Relaxed structures from a DFT study of Ru substituting for Al at the coincidence interface of RuAl(110) with Ta-terminated WC-type TaN(0001)

They can include metastable forms and reference structures, such as a clean host or a free molecule. Learned potentials proposed many of the starting structures, and made any amorphous part.

A periodic cell (Al71N60Ru73Ta80), relaxed in r2SCAN with the first 64 atoms held:
284
Lattice="5.9655 8.4365 0 -11.931 8.4365 0 0.6049 -0.4314 24.0188" pbc="T T T"
Ru -0.198 3.877 0.05
Ru 2.674 3.873 0.046
Ru -9.371 7.977 0.029
Ru 2.785 8.096 0.05
Ru 5.657 8.091 0.046
Ru -6.388 12.195 0.029
Ru -3.021 3.96 0.136
Ru -6.536 7.944 0.085
Ru -0.039 8.178 0.136
Ru -3.553 12.163 0.085
Al -7.869 5.762 0.229
Al -4.887 9.981 0.229
Al 1.196 1.733 0.281
Al -4.742 5.963 0.293
Al 4.179 5.951 0.281
Al -1.648 6.105 0.28
Al -1.759 10.181 0.293
Al 1.334 10.323 0.28
Al -1.744 1.773 0.514
Al 1.239 5.992 0.514
Al -7.832 10.123 0.498
Al -4.849 14.341 0.498
N -7.121 5.087 20.329
N -4.138 9.305 20.329
N 0.288 2.91 20.411
N 2.993 4.179 20.408
N -2.124 4.574 20.388
N 0.577 5.854 20.417
N -4.454 6.329 20.361
N -9.497 6.762 20.38
N 3.271 7.128 20.411
N -1.829 7.568 20.38
N -6.803 8.029 20.374
N 5.976 8.397 20.408
N 0.858 8.792 20.388
N -9.223 9.69 20.395
N 3.56 10.072 20.417
N -1.472 10.547 20.361
N -6.514 10.981 20.38
N 1.154 11.786 20.38
N -3.82 12.247 20.374
N -6.24 13.908 20.395
Ta -5.48 4.962 21.841
Ta -7.744 6.663 21.811
Ta -5.074 7.925 21.828
Ta -2.498 9.18 21.841
Ta -4.761 10.881 21.811
Ta -2.091 12.143 21.828
Ta -0.699 1.495 21.908
Ta 2.005 2.802 21.868
Ta -3.192 3.158 21.86
Ta -0.463 4.375 21.855
Ta 2.284 5.713 21.908
Ta -2.798 6.119 21.855
Ta 4.987 7.02 21.868
Ta -0.21 7.376 21.86
Ta -10.173 8.265 21.854
Ta 2.52 8.593 21.855
Ta -7.499 9.578 21.879
Ta 0.185 10.337 21.855
Ta -7.19 12.484 21.854
Ta -4.517 13.796 21.879
Ru -2.602 7.623 24.012
Ru 0.381 11.841 24.012
Al -4.736 3.883 2.289
Ru -6.28 5.933 2.282
Ru -3.239 5.974 2.318
Al -10.75 8.019 2.337
Al -4.776 8.024 2.271
Al -1.752 8.101 2.288
Ru -6.261 10.12 2.335
Ru -3.296 10.151 2.282
Ru -0.257 10.192 2.319
Al -7.77 12.238 2.335
Al -1.791 12.242 2.269
Ru -3.278 14.336 2.335
Ru -0.241 1.74 2.41
Al -1.716 3.863 2.391
Al 1.215 3.88 2.359
Ru -0.285 5.989 2.386
Ru 2.742 5.96 2.412
Al -7.813 8.032 2.364
Al 1.267 8.082 2.39
Al 4.197 8.098 2.357
Ru -9.305 10.165 2.391
Ru 2.698 10.209 2.387
Al -4.83 12.25 2.364
Ru -6.323 14.385 2.391
Al -7.744 5.934 4.447
Al -4.762 5.946 4.43
Ru -9.255 8.048 4.44
Ru -6.249 8.04 4.413
Ru -3.265 8.055 4.411
Al -4.762 10.152 4.447
Al -1.78 10.165 4.432
Ru -6.273 12.263 4.438
Ru -3.265 12.261 4.414
Ru -0.283 12.274 4.412
Al -1.766 1.748 4.515
Al 1.198 1.742 4.539
Ru 2.699 3.844 4.464
Ru -3.265 3.852 4.454
Ru -0.281 3.862 4.482
Al -1.778 5.962 4.503
Al 1.214 5.966 4.514
Al 4.182 5.959 4.542
Ru -0.282 8.071 4.452
Ru 2.702 8.08 4.481
Ru 5.683 8.064 4.464
Al -7.747 10.152 4.464
Al 1.205 10.181 4.503
Al -4.764 14.371 4.462
Al -7.749 8.048 6.499
Al -4.757 8.043 6.526
Al -4.766 12.266 6.49
Al -1.774 12.26 6.527
Ru -0.284 1.753 6.626
Al -4.767 3.825 6.551
Al -1.779 3.852 6.605
Al 1.211 3.858 6.572
Ru -6.259 5.937 6.553
Ru -3.28 5.935 6.587
Ru -0.282 5.961 6.627
Ru 2.694 5.972 6.624
Al -1.784 8.043 6.553
Al -10.703 8.075 6.565
Al 1.204 8.071 6.606
Al 4.196 8.076 6.573
Ru -6.251 10.149 6.567
Ru -3.277 10.15 6.552
Ru -9.209 10.178 6.588
Ru -0.296 10.153 6.588
Ru 2.704 10.179 6.624
Al -7.727 12.294 6.559
Ru -6.223 14.402 6.586
Ru -3.267 14.379 6.565
Al -4.835 5.915 8.638
Ru -6.334 8.046 8.632
Al -1.853 10.128 8.641
Ru -6.188 12.291 8.642
Ru -3.325 12.258 8.617
Al 1.29 1.751 8.665
Ru -3.293 3.83 8.742
Ru -0.255 3.871 8.732
Ru 2.703 3.89 8.675
Al -7.753 5.896 8.671
Al -1.796 5.917 8.748
Al 4.264 5.982 8.663
Ru -3.289 8.002 8.678
Ru -0.318 8.048 8.741
Ru -9.124 8.06 8.682
Ru 2.735 8.092 8.729
Ru 5.707 8.103 8.677
Al -4.779 10.124 8.665
Al 1.197 10.129 8.742
Al -7.715 10.214 8.691
Ru -0.286 12.212 8.679
Al -4.719 14.432 8.684
Al -1.749 1.776 8.764
Al 1.226 6.001 8.762
Al -4.881 8.012 10.513
Al -10.643 8.112 10.537
Al -1.864 12.197 10.507
Al -7.7 12.354 10.529
Al -1.765 3.865 10.746
Al 1.221 8.082 10.738
Al -4.721 12.3 10.738
Al -4.857 3.615 10.789
Al 1.342 4.024 10.777
Al -1.912 7.863 10.784
Al 4.35 8.223 10.77
Ru -0.011 1.873 10.921
Ru -3.578 5.841 10.925
Ru 2.961 6.097 10.924
Ru -0.577 10.04 10.929
Ru -6.382 5.782 10.966
Ru -0.226 5.956 11.041
Ru -7.618 8.066 11.045
Ru -3.417 10.066 10.988
Ru -9.12 10.215 10.96
Ru 2.776 10.153 11.043
Ru -6.257 10.276 10.959
Ru -6.13 14.437 10.99
Ru -3.25 14.417 10.954
Ta -5.118 7.889 13.146
Ta -2.137 12.12 13.141
Ta -7.265 12.466 13.148
Ta -0.806 1.466 13.209
Ta 1.924 2.693 13.204
Ta -3.091 3.262 13.21
Ta -0.415 4.421 13.205
Ta -5.379 4.959 13.215
Ta 2.176 5.683 13.212
Ta -2.696 6.223 13.199
Ta -7.823 6.596 13.18
Ta 4.9 6.909 13.211
Ta -0.111 7.48 13.206
Ta -10.27 8.255 13.161
Ta 2.569 8.639 13.205
Ta -2.383 9.187 13.216
Ta -7.57 9.553 13.178
Ta 0.292 10.438 13.206
Ta -4.825 10.812 13.176
Ta -4.557 13.777 13.178
N 2.959 4.167 14.65
N -7.106 5.074 14.649
N -4.426 6.342 14.648
N -6.851 8.014 14.642
N -4.138 9.291 14.644
N -6.544 10.944 14.643
N -3.857 12.232 14.635
N -6.275 13.888 14.649
N -3.574 15.155 14.646
N 0.258 2.883 14.678
N -4.74 3.387 14.707
N -2.073 4.627 14.688
N 0.553 5.868 14.682
N 3.24 7.099 14.68
N -1.759 7.606 14.703
N 5.938 8.387 14.655
N 0.91 8.846 14.689
N -9.26 9.671 14.656
N 3.536 10.086 14.683
N -1.44 10.555 14.65
Ta -0.71 1.502 16.099
Ta 1.977 2.774 16.088
Ta -3.075 3.215 16.1
Ta -0.403 4.461 16.099
Ta -5.446 4.923 16.084
Ta 2.273 5.719 16.098
Ta -2.766 6.182 16.089
Ta -7.838 6.606 16.066
Ta 4.96 6.992 16.089
Ta -0.093 7.433 16.099
Ta -5.149 7.88 16.052
Ta -10.247 8.265 16.066
Ta 2.58 8.679 16.1
Ta -2.466 9.142 16.082
Ta -7.549 9.548 16.07
Ta 0.218 10.399 16.091
Ta -4.855 10.826 16.062
Ta -2.164 12.098 16.052
Ta -7.263 12.483 16.062
Ta -4.567 13.764 16.071
N 0.292 2.91 17.541
N 2.983 4.185 17.533
N -2.087 4.612 17.536
N -7.143 5.06 17.503
N 0.594 5.867 17.542
N -4.46 6.328 17.514
N 3.274 7.128 17.541
N -1.782 7.578 17.529
N -6.84 8.017 17.505
N 5.966 8.404 17.534
N 0.896 8.83 17.536
N -4.161 9.279 17.503
N -9.24 9.676 17.523
N 3.577 10.085 17.542
N -1.477 10.547 17.513
N -6.553 10.956 17.511
N 1.201 11.796 17.53
N -3.857 12.235 17.505
N -6.257 13.894 17.522
N -3.572 15.174 17.512
Ta -7.832 6.616 18.939
Ta -5.146 7.881 18.941
Ta -4.849 10.834 18.939
Ta -2.163 12.099 18.941
Ta -0.703 1.505 18.996
Ta 1.99 2.781 18.976
Ta -3.09 3.194 18.977
Ta -0.407 4.459 18.982
Ta -5.452 4.918 18.953
Ta 2.28 5.724 18.996
Ta -2.781 6.162 18.965
Ta 4.973 6.999 18.976
Ta -0.107 7.412 18.976
Ta -10.23 8.283 18.965
Ta 2.576 8.677 18.982
Ta -2.47 9.137 18.952
Ta -7.536 9.562 18.968
Ta 0.201 10.38 18.965
Ta -7.247 12.501 18.964
Ta -4.553 13.78 18.968

A periodic cell (Al71N60Ru73Ta80), relaxed in r2SCAN with the first 64 atoms held:
284
Lattice="5.9655 8.4365 0 -11.931 8.4365 0 0.6049 -0.4314 24.0188" pbc="T T T"
Ru -0.198 3.877 0.05
Ru 2.674 3.873 0.046
Ru -9.371 7.977 0.029
Ru 2.785 8.096 0.05
Ru 5.657 8.091 0.046
Ru -6.388 12.195 0.029
Ru -3.021 3.96 0.136
Ru -6.536 7.944 0.085
Ru -0.039 8.178 0.136
Ru -3.553 12.163 0.085
Al -7.869 5.762 0.229
Al -4.887 9.981 0.229
Al 1.196 1.733 0.281
Al -4.742 5.963 0.293
Al 4.179 5.951 0.281
Al -1.648 6.105 0.28
Al -1.759 10.181 0.293
Al 1.334 10.323 0.28
Al -1.744 1.773 0.514
Al 1.239 5.992 0.514
Al -7.832 10.123 0.498
Al -4.849 14.341 0.498
N -7.121 5.087 20.329
N -4.138 9.305 20.329
N 0.288 2.91 20.411
N 2.993 4.179 20.408
N -2.124 4.574 20.388
N 0.577 5.854 20.417
N -4.454 6.329 20.361
N -9.497 6.762 20.38
N 3.271 7.128 20.411
N -1.829 7.568 20.38
N -6.803 8.029 20.374
N 5.976 8.397 20.408
N 0.858 8.792 20.388
N -9.223 9.69 20.395
N 3.56 10.072 20.417
N -1.472 10.547 20.361
N -6.514 10.981 20.38
N 1.154 11.786 20.38
N -3.82 12.247 20.374
N -6.24 13.908 20.395
Ta -5.48 4.962 21.841
Ta -7.744 6.663 21.811
Ta -5.074 7.925 21.828
Ta -2.498 9.18 21.841
Ta -4.761 10.881 21.811
Ta -2.091 12.143 21.828
Ta -0.699 1.495 21.908
Ta 2.005 2.802 21.868
Ta -3.192 3.158 21.86
Ta -0.463 4.375 21.855
Ta 2.284 5.713 21.908
Ta -2.798 6.119 21.855
Ta 4.987 7.02 21.868
Ta -0.21 7.376 21.86
Ta -10.173 8.265 21.854
Ta 2.52 8.593 21.855
Ta -7.499 9.578 21.879
Ta 0.185 10.337 21.855
Ta -7.19 12.484 21.854
Ta -4.517 13.796 21.879
Ru -2.602 7.623 24.012
Ru 0.381 11.841 24.012
Al -4.743 3.882 2.292
Ru -6.285 5.935 2.281
Ru -3.247 5.975 2.32
Al -10.762 8.02 2.334
Al -4.779 8.025 2.268
Al -1.762 8.101 2.292
Ru -6.268 10.119 2.336
Ru -3.304 10.155 2.281
Ru -0.264 10.193 2.32
Al -7.78 12.239 2.333
Al -1.794 12.243 2.27
Ru -3.285 14.337 2.335
Ru -0.25 1.742 2.413
Al -1.727 3.864 2.395
Al 1.204 3.882 2.359
Ru -0.292 5.991 2.387
Ru 2.733 5.96 2.413
Al -7.823 8.032 2.36
Al 1.256 8.083 2.394
Al 4.186 8.1 2.358
Ru -9.314 10.166 2.391
Ru 2.69 10.209 2.386
Al -4.843 12.25 2.357
Ru -6.33 14.385 2.39
Al -7.76 5.933 4.444
Al -4.774 5.946 4.434
Ru -6.262 8.038 4.409
Ru -9.271 8.05 4.435
Ru -3.28 8.053 4.415
Al -4.777 10.151 4.447
Al -1.794 10.165 4.431
Ru -6.29 12.267 4.434
Ru -3.282 12.259 4.404
Ru -0.295 12.273 4.413
Al 1.18 1.744 4.54
Al -1.788 1.752 4.519
Ru 2.681 3.848 4.461
Ru -3.28 3.854 4.459
Ru -0.298 3.864 4.487
Al -1.792 5.964 4.506
Al 1.197 5.97 4.52
Al 4.164 5.963 4.54
Ru -0.297 8.075 4.458
Ru 2.686 8.084 4.487
Ru 5.663 8.066 4.462
Al -7.762 10.154 4.462
Al 1.193 10.183 4.508
Al -4.78 14.373 4.462
Ru -6.282 5.925 6.549
Al -4.786 8.042 6.528
Al -10.74 8.078 6.55
Al -7.759 8.051 6.487
Al -4.781 12.27 6.484
Al -1.811 12.262 6.512
Ru -0.313 1.759 6.628
Al -4.772 3.831 6.563
Al -1.809 3.856 6.619
Al 1.186 3.862 6.575
Ru -3.297 5.935 6.597
Ru -0.304 5.965 6.635
Ru 2.673 5.978 6.629
Al -1.798 8.048 6.556
Al 1.183 8.076 6.613
Al 4.166 8.081 6.576
Ru -3.3 10.146 6.551
Ru -9.233 10.182 6.582
Ru -6.273 10.159 6.564
Ru -0.316 10.166 6.593
Ru 2.681 10.191 6.644
Al -7.755 12.295 6.553
Ru -6.25 14.402 6.583
Ru -3.29 14.38 6.561
Al -4.859 5.929 8.642
Ru -9.207 8.062 8.623
Ru -6.34 8.055 8.628
Al -1.877 10.143 8.632
Ru -6.217 12.279 8.626
Ru -3.349 12.269 8.618
Al 1.25 1.761 8.664
Ru -0.294 3.88 8.737
Ru 2.679 3.883 8.674
Al -7.779 5.913 8.662
Al 4.237 5.975 8.665
Ru -3.299 8.006 8.674
Ru 2.707 8.098 8.749
Ru 5.663 8.104 8.671
Al -4.795 10.128 8.669
Al -7.745 10.208 8.685
Ru -0.308 12.229 8.66
Al -4.76 14.425 8.686
Al -1.785 1.79 8.774
Ru -3.371 3.836 8.833
Al -1.828 5.913 8.755
Al 1.208 5.999 8.763
Ru -0.343 8.051 8.76
Al 1.157 10.142 8.76
Al -4.863 8.033 10.509
Al -10.7 8.107 10.53
Al -1.868 12.235 10.498
Al -7.712 12.321 10.529
Al -7.782 8.087 10.738
Al -4.773 12.281 10.735
Al -1.785 3.878 10.775
Al 1.321 4.001 10.773
Al -1.946 7.835 10.796
Al 1.214 8.068 10.758
Al 4.311 8.215 10.775
Ru -0.057 1.861 10.912
Ru -3.615 5.843 10.943
Ru -6.395 5.901 10.939
Ru 2.939 6.07 10.916
Ru -0.62 10.014 10.891
Ru -5.039 3.649 11.039
Ru -0.221 5.954 11.04
Ru -3.412 10.091 10.986
Ru -9.161 10.211 10.985
Ru -6.277 10.202 10.982
Ru 2.705 10.179 11.042
Ru -6.161 14.421 10.988
Ru -3.283 14.417 10.976
Ta -5.106 7.895 13.145
Ta -2.096 12.107 13.146
Ta -0.798 1.467 13.211
Ta 1.926 2.692 13.21
Ta -3.061 3.265 13.226
Ta -0.41 4.415 13.21
Ta -5.342 4.987 13.207
Ta 2.182 5.683 13.211
Ta -2.681 6.224 13.207
Ta -7.766 6.584 13.176
Ta 4.914 6.907 13.21
Ta -0.104 7.472 13.212
Ta -10.24 8.248 13.15
Ta 2.58 8.633 13.206
Ta -2.358 9.184 13.219
Ta -7.54 9.566 13.177
Ta 0.31 10.427 13.192
Ta -4.793 10.805 13.176
Ta -7.256 12.471 13.15
Ta -4.547 13.777 13.171
N -7.102 5.079 14.649
N -6.827 8.014 14.636
N -4.121 9.299 14.644
N -9.25 9.666 14.649
N -6.544 10.939 14.635
N -3.839 12.23 14.63
N -6.265 13.884 14.645
N -3.559 15.156 14.634
N 0.266 2.881 14.683
N -4.734 3.387 14.695
N 2.968 4.167 14.652
N -2.062 4.624 14.695
N 0.561 5.867 14.686
N -4.398 6.345 14.658
N 3.25 7.096 14.68
N -1.748 7.606 14.709
N 5.952 8.383 14.653
N 0.923 8.842 14.685
N 3.543 10.083 14.687
N -1.426 10.553 14.653
Ta -0.702 1.499 16.1
Ta 1.985 2.773 16.088
Ta -3.068 3.214 16.102
Ta -0.395 4.46 16.103
Ta -5.436 4.926 16.084
Ta 2.281 5.718 16.099
Ta -2.755 6.182 16.094
Ta -7.83 6.607 16.062
Ta 4.968 6.991 16.087
Ta -0.084 7.433 16.102
Ta -5.138 7.881 16.053
Ta -10.238 8.263 16.062
Ta 2.588 8.677 16.1
Ta -2.455 9.144 16.084
Ta -7.543 9.544 16.068
Ta 0.228 10.4 16.088
Ta -4.847 10.826 16.061
Ta -2.154 12.098 16.051
Ta -7.255 12.482 16.061
Ta -4.558 13.762 16.066
N 0.297 2.908 17.542
N 2.989 4.184 17.533
N -2.081 4.612 17.54
N -7.137 5.06 17.502
N 0.6 5.866 17.543
N -4.453 6.329 17.514
N -9.531 6.736 17.509
N 3.28 7.127 17.541
N -1.776 7.579 17.531
N -6.835 8.017 17.505
N 5.972 8.402 17.533
N 0.902 8.83 17.537
N -4.155 9.28 17.502
N -9.233 9.675 17.521
N 3.582 10.084 17.544
N -1.47 10.547 17.513
N -6.548 10.955 17.509
N 1.206 11.796 17.529
N -3.851 12.235 17.503
N -6.25 13.893 17.52
Ta -7.829 6.615 18.938
Ta -5.143 7.881 18.941
Ta -4.846 10.834 18.938
Ta -2.16 12.099 18.941
Ta -0.699 1.504 18.996
Ta 1.994 2.781 18.976
Ta -3.087 3.194 18.977
Ta -0.404 4.459 18.983
Ta -5.45 4.919 18.952
Ta 2.283 5.723 18.996
Ta -2.778 6.162 18.966
Ta 4.977 6.999 18.976
Ta -0.104 7.412 18.977
Ta -10.226 8.282 18.963
Ta 2.579 8.677 18.982
Ta -2.467 9.137 18.953
Ta -7.532 9.561 18.967
Ta 0.205 10.38 18.965
Ta -7.244 12.501 18.963
Ta -4.549 13.779 18.966

A periodic cell (Al71N60Ru73Ta80), relaxed in r2SCAN with the first 64 atoms held:
284
Lattice="5.9655 8.4365 0 -11.931 8.4365 0 0.6049 -0.4314 24.0188" pbc="T T T"
Ru -0.198 3.877 0.05
Ru 2.674 3.873 0.046
Ru -9.371 7.977 0.029
Ru 2.785 8.096 0.05
Ru 5.657 8.091 0.046
Ru -6.388 12.195 0.029
Ru -3.021 3.96 0.136
Ru -6.536 7.944 0.085
Ru -0.039 8.178 0.136
Ru -3.553 12.163 0.085
Al -7.869 5.762 0.229
Al -4.887 9.981 0.229
Al 1.196 1.733 0.281
Al -4.742 5.963 0.293
Al 4.179 5.951 0.281
Al -1.648 6.105 0.28
Al -1.759 10.181 0.293
Al 1.334 10.323 0.28
Al -1.744 1.773 0.514
Al 1.239 5.992 0.514
Al -7.832 10.123 0.498
Al -4.849 14.341 0.498
N -7.121 5.087 20.329
N -4.138 9.305 20.329
N 0.288 2.91 20.411
N 2.993 4.179 20.408
N -2.124 4.574 20.388
N 0.577 5.854 20.417
N -4.454 6.329 20.361
N -9.497 6.762 20.38
N 3.271 7.128 20.411
N -1.829 7.568 20.38
N -6.803 8.029 20.374
N 5.976 8.397 20.408
N 0.858 8.792 20.388
N -9.223 9.69 20.395
N 3.56 10.072 20.417
N -1.472 10.547 20.361
N -6.514 10.981 20.38
N 1.154 11.786 20.38
N -3.82 12.247 20.374
N -6.24 13.908 20.395
Ta -5.48 4.962 21.841
Ta -7.744 6.663 21.811
Ta -5.074 7.925 21.828
Ta -2.498 9.18 21.841
Ta -4.761 10.881 21.811
Ta -2.091 12.143 21.828
Ta -0.699 1.495 21.908
Ta 2.005 2.802 21.868
Ta -3.192 3.158 21.86
Ta -0.463 4.375 21.855
Ta 2.284 5.713 21.908
Ta -2.798 6.119 21.855
Ta 4.987 7.02 21.868
Ta -0.21 7.376 21.86
Ta -10.173 8.265 21.854
Ta 2.52 8.593 21.855
Ta -7.499 9.578 21.879
Ta 0.185 10.337 21.855
Ta -7.19 12.484 21.854
Ta -4.517 13.796 21.879
Ru -2.602 7.623 24.012
Ru 0.381 11.841 24.012
Al -4.737 3.884 2.293
Ru -6.281 5.935 2.282
Ru -3.241 5.976 2.321
Al -10.758 8.021 2.332
Al -4.774 8.025 2.268
Al -1.755 8.102 2.291
Ru -6.263 10.119 2.335
Ru -3.298 10.154 2.283
Ru -0.26 10.195 2.321
Al -7.773 12.238 2.333
Al -1.791 12.243 2.27
Ru -3.281 14.338 2.335
Ru -0.247 1.742 2.412
Al -1.721 3.865 2.394
Al 1.207 3.881 2.36
Ru -0.288 5.992 2.387
Ru 2.738 5.959 2.412
Al -7.818 8.033 2.36
Al 1.262 8.083 2.393
Al 4.191 8.1 2.358
Ru -9.309 10.167 2.39
Ru 2.694 10.21 2.387
Al -4.834 12.251 2.361
Ru -6.327 14.384 2.39
Al -7.75 5.936 4.446
Al -4.765 5.948 4.434
Ru -9.265 8.049 4.433
Ru -6.251 8.042 4.407
Ru -3.27 8.055 4.414
Al -4.767 10.155 4.447
Al -1.783 10.165 4.436
Ru -6.281 12.267 4.436
Ru -3.269 12.26 4.41
Ru -0.286 12.276 4.416
Al 1.192 1.749 4.537
Al -1.779 1.751 4.519
Ru -3.268 3.858 4.461
Ru -0.291 3.865 4.488
Ru 2.692 3.85 4.46
Al -1.78 5.967 4.509
Al 1.205 5.968 4.518
Al 4.175 5.967 4.539
Ru -0.285 8.072 4.459
Ru 2.692 8.086 4.485
Ru 5.676 8.071 4.46
Al -7.754 10.154 4.46
Al 1.2 10.186 4.505
Al -4.771 14.372 4.461
Al -4.769 8.045 6.522
Al -7.751 8.051 6.477
Al -4.768 12.27 6.488
Al -1.786 12.263 6.529
Ru -0.295 1.766 6.625
Al -4.758 3.837 6.567
Al -1.793 3.858 6.626
Al 1.199 3.859 6.576
Ru -6.268 5.933 6.551
Ru -3.282 5.942 6.598
Ru -0.287 5.955 6.643
Ru 2.686 5.977 6.623
Al -10.727 8.078 6.55
Al -1.78 8.052 6.556
Al 1.193 8.076 6.61
Al 4.184 8.082 6.567
Ru -3.284 10.15 6.554
Ru -9.22 10.182 6.582
Ru -6.26 10.161 6.56
Ru -0.3 10.163 6.596
Ru 2.691 10.195 6.634
Al -7.745 12.296 6.556
Ru -6.235 14.402 6.583
Ru -3.276 14.378 6.561
Al -4.844 5.928 8.632
Ru -9.182 8.058 8.619
Ru -6.327 8.055 8.61
Al -1.856 10.146 8.645
Ru -6.208 12.278 8.629
Ru -3.334 12.269 8.622
Al 1.264 1.756 8.655
Ru 2.683 3.882 8.676
Al -7.761 5.904 8.672
Al 4.251 5.971 8.662
Ru -3.289 8.018 8.674
Ru 2.724 8.097 8.726
Ru 5.684 8.098 8.67
Al -4.783 10.135 8.668
Al -7.735 10.211 8.686
Ru -0.288 12.23 8.675
Al -4.745 14.418 8.684
Al -1.759 1.779 8.752
Ru -3.267 3.854 8.823
Ru -0.299 3.881 8.782
Al -1.802 5.94 8.764
Al 1.233 6.004 8.754
Ru -0.314 8.061 8.761
Al 1.194 10.151 8.751
Al -10.671 8.079 10.521
Al -4.871 8.058 10.503
Al -1.86 12.237 10.512
Al -7.709 12.324 10.529
Al -7.746 8.062 10.74
Al 1.246 8.123 10.748
Al -4.759 12.281 10.74
Al -4.881 3.638 10.804
Al 1.322 4.009 10.784
Al -1.926 7.883 10.79
Al 4.326 8.199 10.764
Ru -0.042 1.839 10.886
Ru -3.615 5.88 10.909
Ru 2.947 6.076 10.908
Ru -0.589 10.064 10.927
Ru -1.721 3.938 11.044
Ru -6.383 5.861 10.99
Ru -0.166 6.028 10.998
Ru -3.406 10.093 10.989
Ru -9.157 10.207 10.988
Ru -6.277 10.206 10.977
Ru 2.79 10.159 11.008
Ru -6.156 14.416 10.99
Ru -3.28 14.415 10.975
Ta -5.101 7.891 13.138
Ta -10.246 8.256 13.144
Ta -2.129 12.111 13.148
Ta -0.804 1.473 13.19
Ta 1.931 2.698 13.211
Ta -3.115 3.246 13.224
Ta -0.42 4.421 13.231
Ta -5.37 4.968 13.229
Ta 2.182 5.695 13.204
Ta -2.67 6.197 13.184
Ta -7.786 6.585 13.18
Ta 4.912 6.919 13.212
Ta -0.103 7.466 13.201
Ta 2.573 8.648 13.205
Ta -2.374 9.185 13.222
Ta -7.54 9.562 13.175
Ta 0.302 10.429 13.208
Ta -4.802 10.806 13.18
Ta -7.261 12.474 13.15
Ta -4.559 13.779 13.176
N -7.111 5.08 14.649
N -4.414 6.333 14.642
N -6.832 8.014 14.633
N 5.945 8.391 14.644
N -4.125 9.295 14.643
N -9.255 9.669 14.645
N -6.549 10.938 14.636
N -3.851 12.231 14.637
N -6.272 13.886 14.647
N -3.567 15.158 14.635
N 0.26 2.882 14.681
N -4.747 3.386 14.715
N 2.966 4.17 14.65
N -2.071 4.614 14.689
N 0.562 5.872 14.687
N 3.248 7.102 14.68
N -1.761 7.597 14.7
N 0.912 8.841 14.691
N 3.54 10.089 14.684
N -1.434 10.554 14.653
Ta -5.143 7.879 16.049
Ta -0.706 1.501 16.094
Ta 1.981 2.775 16.087
Ta -3.074 3.214 16.106
Ta -0.397 4.461 16.105
Ta -5.444 4.923 16.088
Ta 2.279 5.721 16.097
Ta -2.764 6.179 16.088
Ta -7.836 6.609 16.062
Ta 4.963 6.994 16.086
Ta -0.09 7.432 16.099
Ta -10.243 8.266 16.06
Ta 2.583 8.679 16.1
Ta -2.461 9.139 16.083
Ta -7.546 9.545 16.067
Ta 0.218 10.398 16.094
Ta -4.853 10.825 16.062
Ta -2.162 12.097 16.054
Ta -7.259 12.484 16.062
Ta -4.564 13.764 16.068
N 0.294 2.908 17.542
N 2.986 4.185 17.532
N -2.085 4.612 17.538
N -7.142 5.061 17.503
N 0.598 5.868 17.543
N -4.457 6.328 17.512
N 3.277 7.128 17.541
N -1.78 7.576 17.529
N -6.838 8.017 17.503
N 5.969 8.404 17.531
N 0.898 8.829 17.537
N -4.159 9.278 17.501
N -9.236 9.677 17.52
N 3.58 10.084 17.543
N -1.476 10.545 17.514
N -6.552 10.955 17.509
N 1.201 11.795 17.533
N -3.856 12.235 17.505
N -6.254 13.895 17.52
N -3.569 15.175 17.509
Ta -7.831 6.616 18.939
Ta -5.145 7.88 18.941
Ta -4.848 10.834 18.939
Ta -2.162 12.099 18.942
Ta -0.701 1.505 18.995
Ta 1.992 2.781 18.976
Ta -3.089 3.193 18.978
Ta -0.405 4.459 18.983
Ta -5.452 4.919 18.954
Ta 2.282 5.723 18.996
Ta -2.78 6.162 18.965
Ta 4.975 7 18.975
Ta -0.106 7.412 18.977
Ta -10.228 8.283 18.963
Ta 2.577 8.677 18.982
Ta -2.469 9.136 18.952
Ta -7.534 9.562 18.967
Ta 0.202 10.379 18.966
Ta -7.245 12.501 18.963
Ta -4.552 13.78 18.967
